Relaxed crystal structures

MgInCl3 (P63/mmc), relaxed in HSEsol:
{"group": "P6_3/mmc", "cell": {"a": 6.859, "c": 6.09}, "sites": [["Mg", "2a", 0, 0, 0], ["In", "2c", "1/3", "2/3", 0.25], ["Cl", "6h", 0.8365, 0.673, 0.25]]}

InOCl (Pmmn), relaxed in HSEsol:
{"group": "Pmmn", "origin": 2, "cell": {"a": 4.055, "b": 3.505, "c": 8.605}, "sites": [["In", "2b", 0.25, 0.75, 0.1145], ["O", "2a", 0.25, 0.25, 0.958], ["Cl", "2a", 0.25, 0.25, 0.3222]]}

Tl3InCl6 (R-3), relaxed in HSEsol:
{"group": "R-3", "cell": {"a": 7.916, "c": 17.237}, "sites": [["In", "3a", 0, 0, 0], ["Tl", "3b", 0, 0, 0.5], ["Tl", "6c", 0, 0, 0.2282], ["Cl", "18f", 0.2331, 0.2744, 0.0857]]}

Pb2InCl5 (Amm2), relaxed in HSEsol:
{"group": "Amm2", "cell": {"a": 4.436, "b": 14.549, "c": 7.261}, "sites": [["In", "2b", 0.5, 0, 0], ["Pb", "4d", 0, 0.3103, -0.0536], ["Cl", "2a", 0, 0, 0.3386], ["Cl", "4d", 0, 0.1243, 0.8146], ["Cl", "4e", 0.5, 0.2989, 0.689]]}

Tl3InCl6 (P-1), relaxed in HSEsol:
{"group": "P-1", "cell": {"a": 6.811, "b": 6.545, "c": 6.839, "alpha": 79.74, "beta": 103.15, "gamma": 85.79}, "sites": [["In", "1a", 0, 0, 0], ["Tl", "1g", 0, 0.5, 0.5], ["Tl", "2i", 0.4459, 0.7598, 0.7582], ["Cl", "2i", 0.1563, 0.0957, 0.3342], ["Cl", "2i", 0.2205, 0.6582, 0.1219], ["Cl", "2i", 0.2771, 0.1645, 0.8556]]}

InOCl (R-3m), relaxed in HSEsol:
{"group": "R-3m", "cell": {"a": 3.558, "c": 29.36}, "sites": [["In", "6c", 0, 0, 0.1179], ["O", "6c", 0, 0, 0.1961], ["Cl", "6c", 0, 0, 0.3931]]}

InOCl (P213), relaxed in HSEsol:
{"group": "P2_13", "cell": {"a": 5.753}, "sites": [["In", "4a", 0.0818, 0.0818, 0.0818], ["Cl", "4a", 0.3456, 0.3456, 0.3456], ["O", "4a", 0.6495, 0.6495, 0.6495]]}

Tl3InCl6 (P-3), relaxed in HSEsol:
{"group": "P-3", "cell": {"a": 7.257, "c": 7.801}, "sites": [["Tl", "1a", 0, 0, 0], ["Tl", "2d", "1/3", "2/3", 0.4068], ["In", "1b", 0, 0, 0.5], ["Cl", "6g", 0.1045, 0.3196, 0.6863]]}

Au3InCl6 (R-3), relaxed in HSEsol:
{"group": "R-3", "cell": {"a": 6.475, "c": 20.802}, "sites": [["In", "3a", 0, 0, 0], ["Au", "9d", 0.5, 0, 0.5], ["Cl", "18f", 0.3261, 0.3191, 0.0677]]}

Tl3InCl6 (C2/m), relaxed in HSEsol:
{"group": "I2/m", "cell": {"a": 7.861, "b": 7.256, "c": 10.816, "beta": 80.87}, "sites": [["In", "2a", 0, 0, 0], ["Tl", "2c", 0.5, 0.5, 0], ["Tl", "4i", 0.5168, 0, 0.2691], ["Cl", "4i", 0.1011, 0, 0.2082], ["Cl", "8j", 0.2195, 0.2425, 0.9247]]}

Tl3InCl6 (P312), relaxed in HSEsol:
{"group": "P312", "cell": {"a": 7.309, "c": 7.462}, "sites": [["In", "1a", 0, 0, 0], ["Tl", "1b", 0, 0, 0.5], ["Tl", "1c", "1/3", "2/3", 0], ["Tl", "1f", "2/3", "1/3", 0.5], ["Cl", "6l", 0.2935, 0.0236, 0.1971]]}

Au3InCl6 (R-3), relaxed in HSEsol:
{"group": "R-3", "cell": {"a": 11.812, "c": 6.606}, "sites": [["In", "3a", 0, 0, 0], ["Au", "9e", 0.5, 0, 0], ["Cl", "18f", 0.1864, 0.1631, 0.2165]]}

Au3InCl6 (R-3), relaxed in HSEsol:
{"group": "R-3", "cell": {"a": 7.47, "c": 18.696}, "sites": [["In", "3a", 0, 0, 0], ["Au", "9e", 0.5, 0, 0], ["Cl", "18f", 0.2699, -0.0035, 0.0806]]}

InOCl (C2/m), relaxed in HSEsol:
{"group": "C2/m", "cell": {"a": 12.249, "b": 3.535, "c": 10.35, "beta": 94.36}, "sites": [["In", "4i", 0.6374, 0, 0.9559], ["In", "4i", 0.9202, 0, 0.7761], ["O", "4i", 0.4718, 0, 0.8782], ["O", "4i", 0.8133, 0, 0.934], ["Cl", "4i", 0.1329, 0, 0.7553], ["Cl", "4i", 0.3683, 0, 0.6084]]}

TlInCl4 (P2/c), relaxed in HSEsol:
{"group": "P2/c", "cell": {"a": 6.773, "b": 8.325, "c": 6.508, "beta": 88.43}, "sites": [["Tl", "2e", 0, 0.856, 0.25], ["In", "2f", 0.5, 0.3659, 0.25], ["Cl", "4g", 0.2974, 0.4086, 0.5818], ["Cl", "4g", 0.266, 0.1679, 0.1322]]}
